Relaxed structures: ZrPt7Si2

Films of ZrPt7Si2 with (100) faces were cut to different thicknesses. Each has the bulk's composition, and bare surfaces. Indices refer to the conventional cell of the ordered crystal (I4/mmm). The in-plane lattice was held at the bulk's, and all atoms relaxed.

ZrPt7Si2 (I4/mmm), relaxed in PBEsol:
{"group": "I4/mmm", "cell": {"a": 3.975, "c": 19.681}, "sites": [["Pt", "2b", 0, 0, 0.5], ["Pt", "4d", 0, 0.5, 0.25], ["Pt", "8g", 0, 0.5, 0.1033], ["Si", "4e", 0, 0, 0.3241], ["Zr", "2a", 0, 0, 0]]}

The (100) surface of ZrPt7Si2 (I4/mmm), 4.0 Å film, relaxed in r2SCAN:
20
Lattice="19.7913 0 0 0 3.9908 0 0 0 14.9871" pbc="T T F"
Pt 2.175 0 6.469
Pt 4.97 0 6.47
Pt 14.821 0 6.47
Pt 17.616 0 6.469
Pt 0 1.995 6.491
Si 3.562 1.995 6.5
Si 16.23 1.995 6.5
Pt 7.873 0 6.587
Pt 11.919 0 6.587
Zr 9.896 1.995 6.778
Zr 0 0 8.209
Pt 2.023 1.995 8.4
Pt 17.768 1.995 8.4
Si 6.334 0 8.487
Pt 9.896 0 8.497
Si 13.457 0 8.487
Pt 4.925 1.995 8.517
Pt 7.721 1.995 8.518
Pt 12.071 1.995 8.518
Pt 14.866 1.995 8.517

The (100) surface of ZrPt7Si2 (I4/mmm), 4.0 Å film, relaxed in PBEsol:
20
Lattice="19.6805 0 0 0 3.9748 0 0 0 14.9871" pbc="T T F"
Pt 2.143 0 6.508
Pt 4.941 0 6.478
Pt 14.739 0 6.478
Pt 17.538 0 6.508
Pt 0 1.987 6.537
Si 3.541 1.987 6.482
Si 16.14 1.987 6.482
Pt 7.811 0 6.583
Pt 11.87 0 6.583
Zr 9.84 1.987 6.734
Zr 0 0 8.253
Pt 9.84 0 8.45
Pt 2.03 1.987 8.404
Pt 17.651 1.987 8.404
Si 6.299 0 8.505
Si 13.381 0 8.505
Pt 4.899 1.987 8.509
Pt 7.697 1.987 8.479
Pt 11.983 1.987 8.479
Pt 14.781 1.987 8.509

The (100) surface of ZrPt7Si2 (I4/mmm), 6.0 Å film, relaxed in r2SCAN:
30
Lattice="19.7913 0 0 0 3.9908 0 0 0 16.9742" pbc="T T F"
Pt 2.123 0 6.529
Pt 7.923 0 6.537
Pt 11.868 0 6.537
Pt 17.668 0 6.529
Si 3.501 1.995 6.478
Zr 9.896 1.995 6.534
Si 16.291 1.995 6.478
Pt 4.917 0 6.561
Pt 14.875 0 6.561
Pt 0 1.995 6.597
Zr 0 0 8.487
Si 6.4 0 8.487
Pt 9.896 0 8.487
Si 13.391 0 8.487
Pt 2.122 1.995 8.487
Pt 5.042 1.995 8.487
Pt 7.882 1.995 8.487
Pt 11.909 1.995 8.487
Pt 14.75 1.995 8.487
Pt 17.669 1.995 8.487
Pt 2.123 0 10.445
Pt 4.917 0 10.413
Pt 7.923 0 10.437
Pt 11.868 0 10.437
Pt 14.875 0 10.413
Pt 17.668 0 10.445
Pt 0 1.995 10.377
Zr 9.896 1.995 10.44
Si 3.501 1.995 10.496
Si 16.291 1.995 10.496

The (100) surface of ZrPt7Si2 (I4/mmm), 6.0 Å film, relaxed in PBEsol:
30
Lattice="19.6805 0 0 0 3.9748 0 0 0 16.9742" pbc="T T F"
Pt 2.094 0 6.55
Pt 17.587 0 6.55
Si 3.477 1.987 6.47
Zr 9.84 1.987 6.546
Si 16.204 1.987 6.47
Pt 4.888 0 6.56
Pt 7.863 0 6.554
Pt 11.817 0 6.554
Pt 14.793 0 6.56
Pt 0 1.987 6.605
Zr 0 0 8.487
Si 6.356 0 8.487
Pt 9.84 0 8.487
Si 13.324 0 8.487
Pt 2.103 1.987 8.487
Pt 4.999 1.987 8.487
Pt 7.848 1.987 8.487
Pt 11.833 1.987 8.487
Pt 14.681 1.987 8.487
Pt 17.577 1.987 8.487
Pt 2.094 0 10.425
Pt 4.888 0 10.414
Pt 7.863 0 10.42
Pt 11.817 0 10.42
Pt 14.793 0 10.414
Pt 17.587 0 10.425
Pt 0 1.987 10.369
Zr 9.84 1.987 10.428
Si 3.477 1.987 10.504
Si 16.204 1.987 10.504

The (100) surface of ZrPt7Si2 (I4/mmm), 7.9 Å film, relaxed in r2SCAN:
40
Lattice="19.7913 0 0 0 3.9908 0 0 0 18.9614" pbc="T T F"
Si 3.504 1.995 6.443
Si 16.288 1.995 6.443
Pt 2.135 0 6.512
Pt 7.892 0 6.549
Pt 11.899 0 6.549
Pt 17.656 0 6.512
Pt 0 1.995 6.538
Pt 4.916 0 6.565
Pt 14.876 0 6.565
Zr 9.896 1.995 6.619
Zr 0 0 8.336
Si 6.395 0 8.488
Pt 9.896 0 8.491
Si 13.396 0 8.488
Pt 2.086 1.995 8.491
Pt 4.993 1.995 8.497
Pt 7.862 1.995 8.503
Pt 11.93 1.995 8.503
Pt 14.798 1.995 8.497
Pt 17.705 1.995 8.491
Pt 2.034 0 10.458
Pt 4.903 0 10.465
Pt 7.809 0 10.47
Pt 11.982 0 10.47
Pt 14.889 0 10.465
Pt 17.757 0 10.458
Pt 0 1.995 10.47
Si 3.5 1.995 10.474
Si 16.291 1.995 10.474
Zr 9.896 1.995 10.625
Zr 0 0 12.342
Pt 9.896 0 12.424
Pt 2.003 1.995 12.412
Pt 4.98 1.995 12.396
Pt 7.76 1.995 12.449
Pt 12.031 1.995 12.449
Pt 14.811 1.995 12.396
Pt 17.788 1.995 12.412
Si 6.392 0 12.519
Si 13.399 0 12.519

The (100) surface of ZrPt7Si2 (I4/mmm), 7.9 Å film, relaxed in PBEsol:
40
Lattice="19.6805 0 0 0 3.9748 0 0 0 18.9614" pbc="T T F"
Si 3.469 1.987 6.439
Si 16.211 1.987 6.439
Pt 2.104 0 6.538
Pt 17.577 0 6.538
Pt 4.881 0 6.571
Pt 7.838 0 6.562
Pt 11.842 0 6.562
Pt 14.8 0 6.571
Pt 0 1.987 6.567
Zr 9.84 1.987 6.618
Zr 0 0 8.367
Si 6.356 0 8.49
Pt 9.84 0 8.477
Si 13.324 0 8.49
Pt 2.066 1.987 8.502
Pt 4.957 1.987 8.496
Pt 7.825 1.987 8.498
Pt 11.855 1.987 8.498
Pt 14.724 1.987 8.496
Pt 17.615 1.987 8.502
Pt 2.015 0 10.464
Pt 4.883 0 10.465
Pt 7.775 0 10.459
Pt 11.906 0 10.459
Pt 14.797 0 10.465
Pt 17.666 0 10.464
Pt 0 1.987 10.484
Si 3.484 1.987 10.471
Si 16.196 1.987 10.471
Zr 9.84 1.987 10.594
Zr 0 0 12.344
Pt 9.84 0 12.394
Pt 2.002 1.987 12.4
Pt 4.96 1.987 12.39
Pt 7.736 1.987 12.423
Pt 11.944 1.987 12.423
Pt 14.721 1.987 12.39
Pt 17.678 1.987 12.4
Si 6.371 0 12.523
Si 13.31 0 12.523
